Relaxed surfaces of MgCdSi2As4 (I-4)

Miller indices refer to the conventional cell with roughly a = 5.9 Å, c = 10.7 Å. A slab's termination, or an adsorbate's site, needn't be the most stable one. Unless it was free, the lattice is the bulk crystal's, which may come from another functional.

A (110) slab (12 As, 3 Cd, 3 Mg and 6 Si atoms), relaxed in r2SCAN+rVV10 with the first 8 atoms held:
24
Lattice="6.8104 0 0 -1.7022 6.5943 0 0 0 25.1259" pbc="T T F"
As 3.494 2.349 11.361
Si 3.405 0 11.506
Cd -0.851 3.297 11.506
As -0.549 5.921 11.651
As 2.874 5.871 13.417
Si 0 0 13.591
Mg 2.554 3.297 13.591
As 0.142 2.344 13.765
As -0.876 5.73 6.869
As 3.601 2.827 7.343
Cd 3.064 0.22 7.72
Si 5.738 3.718 7.817
As 0.321 2.51 9.215
Mg -1.658 6.486 9.313
Si 2.554 3.294 9.4
As 2.719 5.632 9.631
As -0.754 5.637 15.505
Si 5.945 3.286 15.702
Cd 1.759 6.45 15.785
As 3.693 2.538 15.855
Si 2.32 3.748 17.295
Mg 6.525 0.207 17.446
As 0.197 2.823 17.745
As 2.577 5.745 18.271

A (102) slab (24 As, 6 Cd, 6 Mg and 12 Si atoms), relaxed in r2SCAN+rVV10 with the first 16 atoms held:
48
Lattice="5.8983 0 0 0 15.9721 0 0 0 24.6254" pbc="T T F"
As 4.444 13.764 11.166
Si 0 3.63 11.335
Cd 0 7.623 11.335
As 4.198 9.649 11.338
Mg 0 11.616 11.335
Si 0 15.609 11.335
As 4.649 1.633 11.365
As 4.403 5.444 11.471
As 1.495 3.6 13.155
Mg 2.949 1.452 13.323
Si 2.949 5.445 13.323
Si 2.949 9.438 13.323
Cd 2.949 13.431 13.323
As 1.249 15.457 13.326
As 1.7 7.441 13.354
As 1.454 11.252 13.459
As 4.297 2.224 6.902
As 4.611 5.952 7.134
As 3.889 13.96 7.103
As 4.282 9.682 7.408
Mg 5.409 15.943 7.708
Si 5.436 3.893 7.832
Cd 5.516 12.05 7.771
Si 5.557 7.864 8.046
As 1.609 7.905 9.2
Si 3.023 13.808 9.232
Cd 3.017 1.775 9.255
Mg 3.017 5.729 9.254
Si 2.947 9.864 9.344
As 1.269 3.822 9.38
As 1.691 11.83 9.372
As 1.46 15.607 9.445
As 4.468 9.406 15.156
As 4.221 5.305 15.295
Si 5.888 15.181 15.311
As 4.485 1.133 15.428
Cd 0.05 3.312 15.365
Si 0.078 11.246 15.42
As 4.63 13.216 15.366
Mg 0.074 7.288 15.452
Si 2.598 1.192 16.686
Si 2.481 5.158 16.831
Cd 2.492 9.107 16.904
Mg 2.531 13.036 16.883
As 1.303 15.348 17.264
As 0.954 11.117 17.544
As 1.637 3.109 17.566
As 1.353 6.839 17.744

A (101) slab (12 As, 3 Cd, 3 Mg and 6 Si atoms), relaxed in r2SCAN+rVV10 with the first 10 atoms held:
24
Lattice="5.8983 0 0 -2.9491 6.1388 0 0 0 29.0654" pbc="T T F"
Cd 2.949 2.361 11.529
As 1.454 0.344 12.363
Si 0 4.722 12.823
As -1.249 2.843 13.498
Si 0 0.944 14.116
As 1.495 5.283 14.554
Mg 2.949 3.305 15.409
As 1.249 1.446 16.049
Cd 0 5.666 16.702
As -1.495 3.649 17.536
As 1.711 3.478 7.389
As -1.285 5.69 8.071
Si 2.634 1.632 8.366
Si 0.035 3.905 8.925
As 4.623 1.966 9.439
Mg -2.87 6.001 10.102
As 1.252 4.303 10.917
Si -0.01 1.876 17.96
As 4.653 0.008 18.76
Si 3.027 4.269 19.357
As 1.572 2.391 19.665
Mg 2.594 0.118 20.319
Cd -0.39 2.971 21.172
As -2.119 4.766 21.532
